Relaxed structures: V(110) on AlF3(01−12) (rhombohedral trifluoride structure)

The metal film is strained to fit the substrate, and the learned potential PET-MAD placed it. DFT then relaxed the substrate's upper half and the film's two nearest planes, with the rest of the film rigid.

The substrate's slab alone (18 Al and 54 F atoms), relaxed in r2SCAN+rVV10:
72
Lattice="0 5.0022 0 -14.4046 0 0 0 0 29.3188" pbc="T T F"
F -11.52 2.199 5.5
F -6.719 2.199 5.5
F -1.917 2.199 5.5
F -13.115 0.629 6.813
F -8.313 0.629 6.813
F -3.512 0.629 6.813
F -13.511 3.173 6.856
F -8.71 3.173 6.856
F -3.908 3.173 6.856
Al -12.036 2.1 7.082
Al -7.235 2.1 7.082
Al -2.433 2.1 7.082
Al -14.403 4.584 7.382
Al -9.601 4.584 7.382
Al -4.8 4.584 7.382
F -10.636 0.99 7.54
F -5.834 0.99 7.54
F -1.033 0.99 7.54
F -11.048 3.596 7.564
F -6.246 3.596 7.564
F -1.445 3.596 7.564
F -12.464 2.004 8.924
F -7.662 2.004 8.924
F -2.861 2.004 8.924
F -13.858 4.514 9.027
F -9.056 4.514 9.027
F -4.255 4.514 9.027
F -11.046 0.427 10.357
F -6.245 0.427 10.357
F -1.443 0.427 10.357
F -10.561 2.929 10.357
F -5.759 2.929 10.357
F -0.957 2.929 10.357
Al -12.004 1.911 10.707
Al -7.202 1.911 10.707
Al -2.401 1.911 10.707
Al -9.603 4.412 10.707
Al -4.801 4.412 10.707
Al 0 4.412 10.707
F -13.439 0.895 11.068
F -8.637 0.895 11.068
F -3.836 0.895 11.068
F -12.961 3.383 11.068
F -8.159 3.383 11.068
F -3.357 3.383 11.068
F -11.446 1.808 12.387
F -6.645 1.808 12.387
F -1.843 1.808 12.387
F -10.06 4.318 12.489
F -5.258 4.318 12.489
F -0.457 4.318 12.489
F -13.441 2.727 13.85
F -8.639 2.727 13.85
F -3.837 2.727 13.85
F -13.03 0.33 13.872
F -8.228 0.33 13.872
F -3.426 0.33 13.872
Al -11.994 1.738 14.03
Al -7.192 1.738 14.03
Al -2.39 1.738 14.03
Al -9.627 4.222 14.332
Al -4.826 4.222 14.332
Al -0.025 4.222 14.332
F -10.708 0.689 14.602
F -5.907 0.689 14.602
F -1.105 0.689 14.602
F -11.102 3.148 14.559
F -6.301 3.148 14.559
F -1.499 3.148 14.559
F -13.913 4.125 15.913
F -9.111 4.125 15.913
F -4.309 4.125 15.913

The strained film alone (48 V atoms), relaxed in r2SCAN+rVV10:
48
Lattice="0 5.0022 0 -14.4046 0 0 0 0 29.3188" pbc="T T F"
V -13.241 0.747 18.122
V -6.039 0.747 18.122
V -10.841 1.581 18.122
V -3.638 1.581 18.122
V -8.44 2.415 18.122
V -1.238 2.415 18.122
V -13.241 3.248 18.122
V -6.039 3.248 18.122
V -10.841 4.082 18.122
V -3.638 4.082 18.122
V -8.44 4.916 18.122
V -1.238 4.916 18.122
V -9.642 0.747 20.187
V -2.439 0.747 20.187
V -7.241 1.58 20.187
V -0.038 1.58 20.187
V -12.042 2.414 20.187
V -4.84 2.414 20.187
V -9.642 3.248 20.187
V -2.439 3.248 20.187
V -7.241 4.081 20.187
V -0.038 4.081 20.187
V -12.042 4.915 20.187
V -4.84 4.915 20.187
V -13.244 0.746 22.313
V -6.041 0.746 22.313
V -10.843 1.58 22.313
V -3.641 1.58 22.313
V -8.442 2.414 22.313
V -1.24 2.414 22.313
V -13.244 3.247 22.313
V -6.041 3.247 22.313
V -10.843 4.081 22.313
V -3.641 4.081 22.313
V -8.442 4.915 22.313
V -1.24 4.915 22.313
V -9.643 0.746 24.417
V -2.44 0.746 24.417
V -7.242 1.58 24.417
V -0.039 1.58 24.417
V -12.043 2.414 24.417
V -4.841 2.414 24.417
V -9.643 3.247 24.417
V -2.44 3.247 24.417
V -7.242 4.081 24.417
V -0.039 4.081 24.417
V -12.043 4.915 24.417
V -4.841 4.915 24.417
